Relaxed structures from a DFT study of one He atom in amorphous SiO2 with one OH group to six Si (modelled as Si36O75H6)

They can include metastable forms, forms that only their symmetry keeps from distorting, and reference structures, such as a clean host or a free molecule. Many lattices were held, and may come from another functional. Learned potentials proposed many of the starting structures, and made any amorphous part.

A cell of the film with one added He (6 H, 1 He, 75 O and 36 Si atoms), relaxed in r2SCAN+rVV10:
118
Lattice="11.6697 0.0801 -0.1627 0.0801 11.7104 -0.3259 -0.1618 -0.3244 12.2447" pbc="T T T"
O 9.531 11.649 -0.383
O 7.966 6.887 -0.19
O 1.984 2.784 -0.086
Si 1.949 4.376 0.152
O 1.605 8.493 0.159
Si 1.669 1.243 0.252
O 0.096 1.017 0.36
Si 5.325 2.544 0.468
O 9.557 2.501 0.553
O 4.82 1.013 0.732
O 6.919 2.617 0.666
Si 10.276 1.052 0.791
Si 8.255 7.037 1.386
O 4.591 3.496 1.535
O 2.364 0.782 1.644
O 2.205 4.689 1.715
O 9.662 6.276 1.718
Si 1.273 8.56 1.749
O 4.252 10.587 1.832
Si 3.918 0.447 1.976
O 8.447 8.552 1.976
O 0.312 9.838 2
O 0.522 7.163 2.126
O 6.988 6.365 2.17
O 10.314 0.751 2.374
Si 3.636 4.449 2.43
O 4.383 5.849 2.597
O 5.245 8.308 2.622
O 2.626 8.684 2.638
Si 10.882 6.699 2.723
H 0.397 10.394 2.787
Si 4.066 9.373 2.889
Si 5.636 6.777 2.962
O 4.306 1.2 3.33
Si 9 8.785 3.498
O 11.251 5.399 3.589
O 10.341 7.892 3.687
O 11.067 2.822 3.842
O 3.354 3.683 3.814
Si 10.717 1.246 3.852
O 9.28 10.314 3.885
Si 3.827 2.269 4.429
O 4.193 9.92 4.416
O 0.392 0.341 4.478
Si 10.724 4.228 4.547
O 7.904 8.242 4.537
O 5.875 6.601 4.557
O 7.056 -0.054 4.919
O 9.528 1.008 4.924
O 9.127 4.331 4.888
Si 8.686 11.414 4.929
He 2.129 6.842 4.973
O 2.591 1.668 5.261
O 5.14 2.506 5.312
Si 6.993 7.332 5.475
H 6.349 0.053 5.569
Si 1.45 0.619 5.689
O 2.22 10.926 5.798
Si 3.755 10.387 5.9
O 11.496 4.358 5.971
O 7.844 6.206 6.242
Si 8.323 4.675 6.262
O 7.096 3.684 6.536
O 6.326 8.307 6.548
O 8.886 10.976 6.484
O 4.609 -0.076 6.749
Si 5.551 3.261 6.663
O 4.579 4.549 6.815
O 0.659 1.302 6.904
O 3.935 9.193 6.98
O 9.356 4.556 7.515
Si 10.98 4.557 7.49
Si 5.163 8.352 7.655
O 11.106 10.281 7.711
Si 9.794 11.23 7.796
O 5.37 2.196 7.87
O 2.383 5.72 7.855
O 1.072 8.101 7.869
Si 3.972 5.444 8.014
O 10.146 1.088 8.136
O 11.489 5.929 8.133
O 4.676 6.881 8.06
Si 4.776 0.731 8.177
Si -0.052 1.661 8.3
O 11.514 3.33 8.39
Si 1.223 6.622 8.526
Si 0.641 9.457 8.653
O 1.928 10.432 8.716
O 3.354 0.846 8.944
O 5.802 9.024 8.963
O 5.797 -0.077 9.116
H 8.208 5.598 9.058
O 9.034 10.934 9.179
O 4.252 4.556 9.322
O 0.811 1.096 9.525
O 7.378 5.762 9.528
Si 2.115 0.156 9.717
Si 5.805 10.375 9.831
O 1.458 6.826 10.119
O 0.202 9.1 10.178
Si 8.399 11.47 10.563
O 4.435 10.314 10.667
O 7.976 1.359 10.765
O 7.081 10.566 10.806
Si 4.421 4.309 10.888
Si 7.246 5.383 11.091
Si 0.562 7.8 11.094
O 4.761 2.738 11.22
H -0.065 4.254 11.179
O 2.21 0.054 11.326
O 10.814 7.216 11.345
H 4.306 10.988 11.348
O 8.067 3.996 11.379
O 5.666 5.189 11.437
O 3.026 4.711 11.59
H 10.89 6.379 11.83
Si 8.051 2.487 11.944
O 0.335 4.639 11.971

A cell of the film with one added He (6 H, 1 He, 75 O and 36 Si atoms), relaxed in r2SCAN+rVV10:
118
Lattice="11.6697 0.0801 -0.1627 0.0801 11.7104 -0.3259 -0.1618 -0.3244 12.2447" pbc="T T T"
O 9.525 11.688 -0.371
O 8.023 6.92 -0.169
O 2.027 2.757 -0.027
Si 1.989 4.362 0.138
O 1.632 8.576 0.191
Si 1.72 1.202 0.254
O 0.147 0.963 0.381
O 9.642 2.542 0.506
Si 5.4 2.587 0.485
O 6.994 2.694 0.698
O 4.917 1.06 0.765
Si 10.311 1.075 0.789
Si 8.308 7.059 1.407
O 4.643 3.549 1.53
O 2.45 0.658 1.587
O 2.26 4.749 1.68
O 9.725 6.317 1.745
Si 1.331 8.612 1.789
O 4.413 10.613 1.883
Si 4.013 0.454 1.978
O 8.474 8.57 2.007
O 0.362 9.877 2.072
O 7.039 6.373 2.174
O 0.595 7.204 2.164
O 10.314 0.824 2.385
Si 3.681 4.504 2.413
He 1.19 2.614 2.624
O 4.422 5.905 2.583
O 2.707 8.74 2.64
O 5.328 8.335 2.712
Si 10.942 6.749 2.751
Si 4.15 9.411 2.932
H 0.446 10.43 2.86
Si 5.697 6.786 2.982
O 4.28 1.25 3.341
Si 9.029 8.795 3.529
O 11.283 5.454 3.643
O 10.407 7.958 3.697
O 3.384 3.748 3.801
Si 10.656 1.307 3.886
O 10.928 2.895 3.917
O 9.248 10.33 3.915
Si 3.823 2.331 4.434
O 0.354 0.444 4.52
O 4.215 9.967 4.459
Si 10.685 4.322 4.609
O 5.942 6.549 4.567
O 7.98 8.18 4.576
O 6.999 -0.064 4.936
O 9.461 1.023 4.938
Si 8.632 11.423 4.948
O 9.098 4.519 4.956
O 2.567 1.765 5.268
O 5.131 2.556 5.332
Si 6.989 7.352 5.507
H 6.302 0.063 5.594
Si 1.44 0.704 5.71
O 2.224 11.008 5.783
Si 3.75 10.45 5.926
O 11.469 4.406 6.03
Si 8.294 4.764 6.351
O 7.759 6.276 6.418
O 6.253 8.404 6.455
O 8.827 10.983 6.504
O 7.106 3.712 6.572
Si 5.55 3.313 6.682
O 4.613 -0.023 6.791
O 4.604 4.623 6.823
O 0.673 1.353 6.963
O 3.902 9.27 7.029
O 9.344 4.636 7.588
Si 10.966 4.603 7.554
Si 5.172 8.441 7.645
O 11.046 10.275 7.734
Si 9.743 11.239 7.809
O 5.346 2.256 7.895
O 2.429 5.777 7.907
O 1.058 8.126 7.897
Si 4.025 5.518 8.038
O 10.104 1.095 8.111
O 4.715 6.964 8.075
Si 4.715 0.809 8.21
Si 11.562 1.769 8.164
O 11.53 5.944 8.214
O 11.457 3.351 8.443
Si 1.255 6.66 8.575
Si 0.609 9.484 8.664
O 1.873 10.495 8.673
O 3.24 0.955 8.876
O 5.901 9.133 8.896
H 8.21 5.708 9.076
O 8.987 10.966 9.199
O 5.636 0.026 9.262
O 4.352 4.623 9.33
O 0.711 1.118 9.587
O 7.378 5.828 9.555
Si 2.048 0.218 9.673
Si 5.754 10.403 9.88
O 1.511 6.894 10.16
O 0.216 9.148 10.207
O 4.401 10.099 10.686
O 7.977 1.403 10.778
O 7.035 10.632 10.845
Si 8.288 -0.2 10.916
Si 4.483 4.33 10.893
Si 7.281 5.427 11.113
Si 0.597 7.855 11.129
O 4.84 2.762 11.225
H -0.054 4.172 11.188
H 3.891 10.775 11.152
O 2.264 0.067 11.273
O 8.121 4.043 11.367
O 10.868 7.236 11.382
O 3.049 4.681 11.54
O 5.707 5.218 11.483
H 10.962 6.372 11.816
Si 8.105 2.539 11.944
O 0.37 4.603 11.943

A cell of the film with one added He (6 H, 1 He, 75 O and 36 Si atoms), relaxed in r2SCAN+rVV10:
118
Lattice="12.0737 -0.1073 0.0112 -0.1102 12.2191 0.2477 0.0128 0.2441 11.6212" pbc="T T T"
O 5.663 4.126 0.224
O 10.556 4.145 0.231
Si 4.091 4.445 0.204
Si 12.009 3.468 0.323
O 5.139 8.59 0.619
O 11.835 1.922 0.709
O 7.685 2.508 0.682
Si 11.216 7.578 0.662
O 2.617 9.275 0.777
Si 7.32 0.947 0.909
Si 7.136 4.012 0.865
O 7.739 8.398 0.926
O 5.714 0.737 0.957
O 10.341 8.802 1.25
O 0.822 4.335 1.463
Si 4.015 9.213 1.583
O 3.471 4.239 1.682
O 3.234 0.675 1.83
H 0.086 5.96 1.827
O 11.796 6.751 1.94
O 10.249 12.155 1.879
Si 4.712 0.045 2.021
Si 11.441 1.058 2.018
Si 8.888 8.764 1.964
O 4.523 10.677 2.045
O 7.941 0.517 2.369
O 7.095 4.466 2.409
O 0.683 0.392 2.503
Si 2.081 4.066 2.49
O 8.529 10.218 2.543
Si 2.108 0.982 2.945
O 3.783 8.284 2.881
Si 9.052 11.698 2.862
O 1.976 2.589 3.112
O 8.904 7.657 3.144
H 0.736 7.819 3.083
O 10.848 2.045 3.163
O 5.256 0.397 3.497
O 1.951 5.156 3.647
O 1.198 8.451 3.667
Si 7.294 3.948 3.927
O 8.808 3.427 4.093
Si 2.732 8.327 4.127
O 6.258 2.749 4.187
O 2.483 0.286 4.337
Si 10.247 2.805 4.449
O 9.63 11.688 4.382
Si 5.685 1.357 4.719
Si 9.483 7.654 4.656
O 11.244 4.017 4.843
O 10.678 6.586 4.783
O 6.991 5.148 4.947
O 10.037 9.135 4.991
O 3.048 9.642 5.011
O 3.018 7.029 5.06
Si 2.258 5.616 5.185
Si 9.546 10.562 5.544
O 6.802 0.596 5.623
O 4.362 1.617 5.622
O 10.099 1.826 5.732
Si 11.346 5.412 5.664
O 8.297 7.304 5.686
O 5.474 10.479 5.672
Si 3.059 0.665 5.794
O 3.205 4.566 5.948
O 0.828 5.801 5.934
O 8.015 10.506 6.035
Si 7.25 6.169 6.167
Si 3.981 10.128 6.215
Si 6.66 11.29 6.405
O 1.893 1.487 6.534
O 5.856 6.86 6.584
H 2.887 4.03 6.684
O 3.391 11.525 6.806
O 10.452 10.89 6.855
O 10.562 5.323 7.075
H 0.313 10.421 7.102
Si 10.171 1.935 7.349
O 4.189 8.945 7.297
O 7.92 5.381 7.425
O 11.728 2.168 7.75
Si 5.315 7.859 7.738
O 1.039 10.491 7.739
Si 1.2 1.863 7.936
O 9.286 3.174 7.877
O 9.57 0.592 8.027
Si 9.324 4.789 7.968
O 6.491 11.25 8.034
O 6.65 8.659 8.225
Si 9.934 11.263 8.376
O 2.049 3.136 8.484
O 1.303 0.595 8.918
O 4.584 6.958 8.854
Si 7.152 10.036 8.902
O 8.759 10.267 8.86
Si 0.72 11.259 9.13
O 2.338 5.651 9.272
O 11.181 11.105 9.377
O 9.564 5.223 9.497
He 4.301 0.743 9.711
Si 2.104 4.123 9.758
Si 3.358 6.781 9.87
O 2.622 8.186 10.1
O 1.521 10.567 10.325
O 0.68 3.981 10.512
O 6.714 9.999 10.475
O 6.644 7.354 10.607
O 3.315 3.72 10.772
H 7.09 6.582 10.993
Si 9.633 5.455 11.079
Si 1.792 9.175 11.069
O 7.974 0.316 11.335
O 3.854 6.208 11.316
H 7.397 11.743 11.273
O 10.236 6.92 11.365
O 0.375 8.475 11.388
Si 6.558 8.697 11.482
O 8.127 5.286 11.682

A cell of the film with one added He (6 H, 1 He, 75 O and 36 Si atoms), relaxed in r2SCAN+rVV10:
118
Lattice="12.0737 -0.1073 0.0112 -0.1102 12.2191 0.2477 0.0128 0.2441 11.6212" pbc="T T T"
O 5.666 4.129 0.223
O 10.559 4.143 0.228
Si 4.094 4.445 0.201
Si 12.012 3.466 0.322
O 5.143 8.587 0.618
O 11.838 1.921 0.709
O 7.685 2.506 0.679
Si 11.219 7.577 0.663
O 2.62 9.275 0.777
Si 7.319 0.946 0.906
Si 7.139 4.012 0.864
O 7.743 8.395 0.922
O 5.712 0.739 0.955
O 10.344 8.8 1.252
O 0.823 4.333 1.463
Si 4.019 9.211 1.583
O 3.472 4.235 1.679
O 3.233 0.669 1.83
H 0.088 5.957 1.827
O 11.798 6.748 1.94
O 10.248 12.155 1.877
Si 4.713 0.043 2.02
Si 11.441 1.057 2.017
Si 8.889 8.764 1.962
O 4.529 10.675 2.042
O 7.94 0.516 2.367
O 7.099 4.465 2.408
O 0.682 0.39 2.505
Si 2.084 4.063 2.489
O 8.529 10.218 2.541
Si 2.108 0.978 2.945
O 3.787 8.284 2.881
Si 9.051 11.697 2.859
O 1.977 2.586 3.11
O 8.902 7.657 3.143
H 0.739 7.817 3.082
O 10.847 2.045 3.161
O 5.255 0.396 3.496
O 1.956 5.154 3.646
O 1.201 8.449 3.665
Si 7.294 3.947 3.926
O 8.807 3.425 4.096
Si 2.735 8.325 4.126
O 6.256 2.749 4.185
O 2.483 0.284 4.338
Si 10.247 2.805 4.449
O 9.629 11.687 4.38
Si 5.684 1.357 4.718
Si 9.482 7.654 4.655
O 11.245 4.017 4.84
O 10.678 6.586 4.781
O 6.991 5.147 4.946
O 10.037 9.135 4.991
O 3.05 9.64 5.009
O 3.021 7.028 5.059
Si 2.26 5.614 5.184
Si 9.547 10.562 5.543
O 6.802 0.597 5.622
O 4.362 1.616 5.622
O 10.103 1.825 5.732
Si 11.346 5.412 5.661
O 8.297 7.303 5.686
O 5.476 10.479 5.672
Si 3.059 0.663 5.794
O 3.203 4.564 5.95
O 0.828 5.802 5.93
O 8.016 10.507 6.035
Si 7.251 6.169 6.167
Si 3.982 10.127 6.214
Si 6.661 11.291 6.405
O 1.892 1.484 6.534
O 5.856 6.86 6.584
H 2.884 4.037 6.694
O 3.391 11.523 6.805
O 10.454 10.891 6.854
O 10.562 5.323 7.073
H 0.316 10.423 7.103
Si 10.173 1.934 7.348
O 4.19 8.944 7.296
O 7.921 5.381 7.424
Si 5.316 7.859 7.738
O 1.041 10.494 7.741
O 11.729 2.166 7.751
Si 1.202 1.863 7.935
O 9.288 3.174 7.875
O 9.57 0.592 8.027
Si 9.325 4.789 7.966
O 6.493 11.251 8.034
O 6.651 8.659 8.223
Si 9.935 11.264 8.375
O 2.05 3.139 8.48
O 1.308 0.597 8.921
He 6.345 2.252 8.876
O 4.585 6.959 8.854
Si 7.154 10.036 8.9
O 8.761 10.267 8.858
Si 0.721 11.261 9.131
O 2.337 5.652 9.271
O 11.182 11.108 9.376
O 9.566 5.224 9.495
Si 2.107 4.124 9.756
Si 3.359 6.783 9.87
O 2.624 8.188 10.099
O 1.52 10.568 10.327
O 0.684 3.978 10.513
O 6.716 9.998 10.474
O 6.647 7.353 10.604
O 3.32 3.72 10.766
H 7.093 6.581 10.989
Si 9.636 5.454 11.077
Si 1.794 9.175 11.07
O 7.973 0.313 11.334
O 3.853 6.209 11.315
H 7.395 11.74 11.271
O 10.24 6.919 11.365
O 0.377 8.474 11.389
Si 6.561 8.695 11.48
O 8.13 5.285 11.68

A cell of the film with one added He (6 H, 1 He, 75 O and 36 Si atoms), relaxed in r2SCAN+rVV10:
118
Lattice="12.0737 -0.1073 0.0112 -0.1102 12.2191 0.2477 0.0128 0.2441 11.6212" pbc="T T T"
O 5.664 4.128 0.224
O 10.556 4.142 0.23
Si 4.092 4.446 0.202
Si 12.01 3.466 0.322
O 5.142 8.588 0.617
O 11.838 1.92 0.707
O 7.684 2.507 0.682
Si 11.218 7.576 0.662
O 2.619 9.274 0.777
Si 7.32 0.945 0.908
Si 7.137 4.012 0.864
O 7.742 8.395 0.922
O 5.713 0.736 0.955
O 10.342 8.799 1.251
O 0.822 4.333 1.463
Si 4.018 9.211 1.582
O 3.47 4.239 1.68
O 3.234 0.671 1.83
H 0.086 5.957 1.827
O 11.796 6.748 1.94
O 10.25 12.153 1.875
Si 4.713 0.042 2.02
Si 11.442 1.055 2.015
Si 8.888 8.762 1.963
O 4.527 10.674 2.043
O 7.942 0.515 2.368
O 7.098 4.466 2.408
O 0.684 0.389 2.502
Si 2.082 4.064 2.489
O 8.529 10.217 2.541
Si 2.108 0.979 2.944
O 3.787 8.283 2.88
Si 9.053 11.696 2.859
O 1.977 2.587 3.11
O 8.901 7.656 3.143
H 0.738 7.816 3.082
O 10.848 2.042 3.16
O 5.256 0.394 3.496
O 1.952 5.154 3.646
O 1.201 8.448 3.664
Si 7.296 3.947 3.925
O 8.809 3.426 4.092
Si 2.735 8.325 4.126
O 6.26 2.746 4.183
O 2.482 0.285 4.338
Si 10.248 2.804 4.446
O 9.632 11.685 4.379
Si 5.686 1.356 4.717
Si 9.481 7.651 4.655
O 11.248 4.014 4.836
O 10.675 6.582 4.781
O 6.992 5.145 4.946
O 10.037 9.131 4.991
O 3.05 9.64 5.009
O 3.02 7.027 5.059
Si 2.258 5.615 5.184
Si 9.549 10.56 5.542
O 6.802 0.595 5.621
O 4.363 1.618 5.62
O 10.101 1.826 5.731
Si 11.345 5.408 5.66
O 8.296 7.302 5.687
O 5.478 10.476 5.669
Si 3.06 0.664 5.793
O 3.201 4.563 5.949
O 0.827 5.803 5.931
O 8.018 10.506 6.033
Si 7.25 6.167 6.167
Si 3.984 10.127 6.213
Si 6.662 11.288 6.403
O 1.894 1.484 6.536
O 5.855 6.857 6.583
H 2.883 4.038 6.694
O 3.396 11.524 6.803
O 10.456 10.887 6.853
O 10.56 5.313 7.07
H 0.322 10.426 7.101
Si 10.172 1.932 7.347
O 4.191 8.944 7.294
O 7.92 5.379 7.425
O 11.728 2.165 7.749
Si 5.316 7.858 7.737
O 1.047 10.499 7.739
Si 1.201 1.863 7.936
O 9.285 3.169 7.878
O 9.571 0.589 8.025
Si 9.323 4.785 7.966
O 6.494 11.248 8.032
O 6.652 8.657 8.222
He 11.48 7.803 8.433
Si 9.937 11.26 8.373
O 2.047 3.14 8.481
O 1.306 0.599 8.923
O 4.584 6.959 8.853
Si 7.155 10.033 8.899
O 8.762 10.264 8.857
Si 0.723 11.263 9.131
O 2.336 5.653 9.271
O 11.183 11.105 9.375
O 9.568 5.222 9.494
Si 2.104 4.126 9.756
Si 3.358 6.783 9.869
O 2.622 8.188 10.098
O 1.52 10.568 10.327
O 0.68 3.982 10.512
O 6.716 9.997 10.472
O 6.646 7.353 10.604
O 3.315 3.722 10.768
H 7.092 6.581 10.99
Si 9.635 5.453 11.076
Si 1.793 9.175 11.069
O 7.975 0.314 11.335
O 3.853 6.21 11.314
H 7.396 11.743 11.27
O 10.239 6.918 11.363
O 0.377 8.474 11.39
Si 6.56 8.695 11.479
O 8.128 5.284 11.678

A cell of the film with one added He (6 H, 1 He, 75 O and 36 Si atoms), relaxed in r2SCAN+rVV10:
118
Lattice="12.0737 -0.1073 0.0112 -0.1102 12.2191 0.2477 0.0128 0.2441 11.6212" pbc="T T T"
O 5.665 4.126 0.223
O 10.559 4.145 0.23
Si 4.093 4.442 0.202
Si 12.011 3.466 0.322
O 5.136 8.588 0.613
O 11.835 1.921 0.708
O 7.686 2.506 0.683
Si 11.215 7.578 0.661
O 2.615 9.272 0.779
Si 7.322 0.945 0.909
Si 7.138 4.011 0.865
O 7.736 8.398 0.927
O 5.715 0.735 0.955
O 10.339 8.8 1.25
O 0.824 4.332 1.463
Si 4.016 9.21 1.581
O 3.472 4.234 1.68
O 3.236 0.672 1.83
H 0.086 5.958 1.825
O 11.796 6.75 1.938
O 10.249 12.153 1.878
Si 4.714 0.042 2.019
Si 11.441 1.056 2.016
Si 8.886 8.764 1.964
O 4.525 10.674 2.041
O 7.943 0.517 2.37
O 7.096 4.465 2.409
O 0.684 0.389 2.5
Si 2.083 4.063 2.489
O 8.528 10.217 2.545
Si 2.108 0.979 2.944
O 3.788 8.282 2.88
Si 9.053 11.696 2.862
O 1.977 2.585 3.112
O 8.901 7.656 3.144
H 0.74 7.816 3.081
O 10.848 2.042 3.162
O 5.258 0.392 3.495
O 1.956 5.153 3.646
O 1.202 8.447 3.665
Si 7.295 3.946 3.926
O 8.808 3.426 4.093
Si 2.736 8.324 4.126
O 6.258 2.746 4.184
O 2.482 0.282 4.336
Si 10.247 2.803 4.448
O 9.633 11.685 4.382
Si 5.685 1.355 4.717
Si 9.481 7.651 4.656
O 11.246 4.014 4.841
O 10.675 6.582 4.781
O 6.99 5.144 4.948
O 10.037 9.132 4.992
O 3.051 9.639 5.008
O 3.022 7.026 5.059
Si 2.26 5.614 5.184
Si 9.548 10.56 5.544
O 6.802 0.596 5.623
O 4.361 1.615 5.618
O 10.099 1.825 5.731
Si 11.346 5.41 5.662
O 8.294 7.303 5.686
O 5.477 10.478 5.672
Si 3.059 0.662 5.792
O 0.828 5.802 5.929
O 3.204 4.564 5.951
O 8.017 10.506 6.034
Si 7.25 6.167 6.168
Si 3.983 10.126 6.214
Si 6.661 11.289 6.405
O 1.894 1.484 6.533
O 5.855 6.856 6.587
H 2.884 4.033 6.692
O 3.392 11.522 6.804
O 10.454 10.888 6.855
O 10.565 5.32 7.075
H 0.317 10.421 7.103
Si 10.172 1.933 7.348
O 4.19 8.943 7.295
O 7.923 5.38 7.424
O 11.729 2.164 7.749
Si 5.316 7.858 7.739
O 1.042 10.491 7.741
Si 1.202 1.862 7.934
O 9.287 3.172 7.877
O 9.571 0.59 8.026
Si 9.326 4.787 7.967
O 6.494 11.25 8.034
He 5.544 3.351 8.073
O 6.651 8.658 8.223
Si 9.936 11.261 8.375
O 2.048 3.138 8.48
O 1.308 0.596 8.919
O 4.585 6.959 8.856
Si 7.154 10.035 8.9
O 8.761 10.265 8.859
Si 0.722 11.26 9.131
O 2.338 5.651 9.271
O 11.183 11.106 9.377
O 9.566 5.221 9.496
Si 2.106 4.123 9.756
Si 3.358 6.781 9.871
O 2.621 8.185 10.101
O 1.521 10.567 10.327
O 0.682 3.978 10.512
O 6.715 9.998 10.474
O 6.648 7.353 10.605
O 3.317 3.719 10.768
H 7.093 6.582 10.992
Si 9.635 5.454 11.078
Si 1.791 9.174 11.07
O 7.978 0.313 11.338
O 3.854 6.207 11.316
H 7.398 11.743 11.271
O 10.235 6.92 11.364
O 0.372 8.476 11.387
Si 6.558 8.696 11.48
O 8.129 5.284 11.681

A cell of the film with one added He (6 H, 1 He, 75 O and 36 Si atoms), relaxed in r2SCAN+rVV10:
118
Lattice="12.0737 -0.1073 0.0112 -0.1102 12.2191 0.2477 0.0128 0.2441 11.6212" pbc="T T T"
O 10.569 4.119 0.234
O 5.678 4.156 0.221
Si 4.099 4.444 0.204
Si 12.023 3.443 0.324
O 5.196 8.566 0.637
O 11.852 1.898 0.711
O 7.685 2.53 0.716
Si 11.258 7.541 0.692
O 2.671 9.27 0.753
Si 7.276 0.975 0.895
Si 7.143 4.038 0.88
O 7.807 8.356 0.873
O 5.665 0.807 0.965
O 10.389 8.748 1.315
O 0.841 4.306 1.461
O 10.33 -0.055 1.608
Si 4.061 9.209 1.574
O 3.485 4.214 1.682
O 3.193 0.613 1.829
H 0.136 5.908 1.829
Si 4.697 0.045 2.013
Si 11.425 1.046 2.018
O 11.835 6.694 1.955
Si 8.906 8.728 1.962
O 4.577 10.68 2.006
O 7.897 0.476 2.333
O 7.089 4.494 2.423
O 0.649 0.366 2.529
Si 2.097 4.034 2.491
O 8.53 10.192 2.505
Si 9.025 11.68 2.828
O 3.813 8.304 2.885
Si 2.085 0.945 2.953
O 1.982 2.556 3.108
H 0.755 7.788 3.077
O 10.836 2.046 3.153
O 8.871 7.632 3.151
O 5.228 0.386 3.495
O 1.964 5.122 3.648
O 1.216 8.444 3.635
Si 7.285 3.943 3.93
O 8.794 3.408 4.089
Si 2.744 8.325 4.117
O 6.245 2.74 4.165
O 2.47 0.258 4.347
O 9.602 11.68 4.349
Si 10.237 2.799 4.445
Si 5.671 1.352 4.709
Si 9.467 7.642 4.657
O 11.23 4.013 4.842
O 10.669 6.583 4.785
O 6.991 5.123 4.973
O 3.021 7.018 5.039
O 10.02 9.129 4.968
O 3.04 9.633 5.017
Si 2.261 5.606 5.18
Si 9.536 10.559 5.517
O 6.788 0.59 5.611
O 4.351 1.617 5.615
O 10.1 1.816 5.726
Si 11.341 5.407 5.662
O 8.29 7.294 5.698
O 5.471 10.465 5.669
Si 3.056 0.654 5.794
O 0.826 5.796 5.918
O 3.207 4.571 5.965
O 8.01 10.503 6.021
Si 7.249 6.156 6.183
Si 3.978 10.118 6.218
Si 6.654 11.284 6.396
O 1.889 1.476 6.531
O 5.849 6.842 6.589
H 2.885 4.04 6.704
O 10.457 10.895 6.816
O 3.401 11.52 6.81
O 10.566 5.32 7.079
H 0.355 10.409 7.079
Si 10.176 1.927 7.343
O 4.186 8.932 7.298
O 7.925 5.379 7.445
O 11.732 2.163 7.743
Si 5.312 7.847 7.739
O 1.068 10.471 7.731
Si 1.203 1.853 7.933
O 9.292 3.167 7.873
O 9.579 0.582 8.018
Si 9.331 4.782 7.976
O 6.495 11.242 8.026
O 6.65 8.649 8.213
Si 9.942 11.251 8.34
O 2.058 3.122 8.483
O 8.769 10.249 8.816
O 1.306 0.582 8.912
O 4.586 6.945 8.857
Si 7.163 10.024 8.884
Si 0.731 11.243 9.116
O 2.338 5.638 9.27
O 11.191 11.083 9.336
O 9.576 5.209 9.507
Si 2.115 4.11 9.758
Si 3.355 6.772 9.868
O 2.622 8.181 10.08
O 1.515 10.555 10.325
O 0.693 3.957 10.514
O 6.739 9.982 10.462
O 6.653 7.334 10.583
O 3.333 3.715 10.766
H 7.108 6.565 10.963
Si 9.656 5.444 11.088
Si 1.813 9.168 11.069
H 7.341 11.786 11.24
O 7.883 0.391 11.269
O 3.838 6.207 11.321
He 9.541 10.8 11.339
O 10.282 6.899 11.373
O 0.409 8.46 11.425
Si 6.596 8.674 11.464
O 8.15 5.296 11.699

A cell of the film with one added He (6 H, 1 He, 75 O and 36 Si atoms), relaxed in r2SCAN+rVV10:
118
Lattice="12.0737 -0.1073 0.0112 -0.1102 12.2191 0.2477 0.0128 0.2441 11.6212" pbc="T T T"
O 5.653 4.14 0.247
Si 4.082 4.461 0.225
Si 11.997 3.483 0.341
O 10.547 4.166 0.25
O 5.129 8.6 0.631
O 11.816 1.938 0.728
O 7.676 2.522 0.702
Si 11.203 7.591 0.687
O 2.608 9.289 0.799
Si 7.309 0.962 0.929
Si 7.128 4.027 0.886
O 7.729 8.413 0.944
O 5.702 0.756 0.977
O 10.331 8.816 1.276
O 0.813 4.347 1.481
O 10.345 -0.051 1.65
Si 4.01 9.224 1.6
O 3.461 4.256 1.704
O 3.222 0.68 1.848
H 0.068 5.968 1.85
Si 4.703 0.056 2.039
Si 11.427 1.071 2.035
O 11.774 6.758 1.966
Si 8.875 8.779 1.985
O 4.522 10.688 2.058
O 7.929 0.531 2.39
O 7.091 4.481 2.429
O 0.671 0.404 2.515
Si 2.071 4.078 2.509
O 8.516 10.232 2.565
O 3.781 8.297 2.9
Si 9.04 11.711 2.882
Si 2.095 0.991 2.961
O 1.966 2.598 3.126
H 0.728 7.825 3.101
O 10.837 2.056 3.184
O 8.889 7.671 3.165
O 5.242 0.405 3.516
O 1.937 5.164 3.669
O 1.193 8.458 3.679
Si 7.283 3.959 3.947
O 8.794 3.434 4.118
Si 2.727 8.336 4.143
O 6.243 2.761 4.199
O 2.466 0.299 4.357
O 9.62 11.701 4.401
Si 10.236 2.817 4.47
Si 5.671 1.37 4.736
Si 9.469 7.667 4.677
O 10.665 6.6 4.803
O 11.232 4.031 4.86
O 6.978 5.157 4.969
O 10.024 9.148 5.014
O 3.039 9.652 5.026
O 3.011 7.039 5.076
Si 2.247 5.627 5.205
O 6.788 0.611 5.641
O 4.347 1.632 5.638
Si 9.536 10.576 5.564
Si 11.334 5.426 5.682
O 8.283 7.316 5.706
O 5.466 10.491 5.689
Si 3.046 0.678 5.811
O 10.094 1.84 5.755
O 3.191 4.578 5.971
O 0.817 5.818 5.953
O 8.005 10.523 6.055
Si 7.238 6.18 6.188
Si 3.972 10.141 6.23
Si 6.649 11.305 6.424
O 1.881 1.497 6.557
O 5.843 6.87 6.606
H 2.874 4.049 6.714
O 3.382 11.538 6.82
O 10.442 10.906 6.875
O 10.552 5.334 7.094
H 0.307 10.434 7.127
O 4.179 8.958 7.312
Si 10.163 1.949 7.371
O 7.91 5.395 7.445
O 11.719 2.18 7.775
Si 5.304 7.873 7.757
O 1.033 10.515 7.762
O 9.277 3.188 7.899
O 9.558 0.608 8.049
Si 1.192 1.876 7.959
Si 9.313 4.803 7.988
O 6.48 11.265 8.053
O 6.64 8.673 8.241
Si 9.923 11.278 8.395
O 2.04 3.152 8.503
He 11.174 8.012 8.454
O 1.298 0.612 8.946
O 4.572 6.977 8.875
Si 7.142 10.05 8.919
O 8.749 10.281 8.877
Si 0.709 11.277 9.155
O 2.327 5.666 9.293
O 11.17 11.124 9.397
O 9.555 5.241 9.515
Si 2.094 4.138 9.779
Si 3.347 6.797 9.892
O 2.607 8.2 10.123
O 1.502 10.579 10.352
O 0.669 3.992 10.531
O 6.705 10.013 10.492
O 6.641 7.369 10.621
O 3.303 3.736 10.794
H 7.08 6.595 11.01
Si 9.622 5.473 11.098
Si 1.78 9.188 11.094
O 3.845 6.224 11.335
H 7.383 11.758 11.292
O 7.963 0.329 11.357
O 10.221 6.939 11.385
O 0.366 8.484 11.418
Si 6.55 8.71 11.498
O 8.116 5.3 11.699
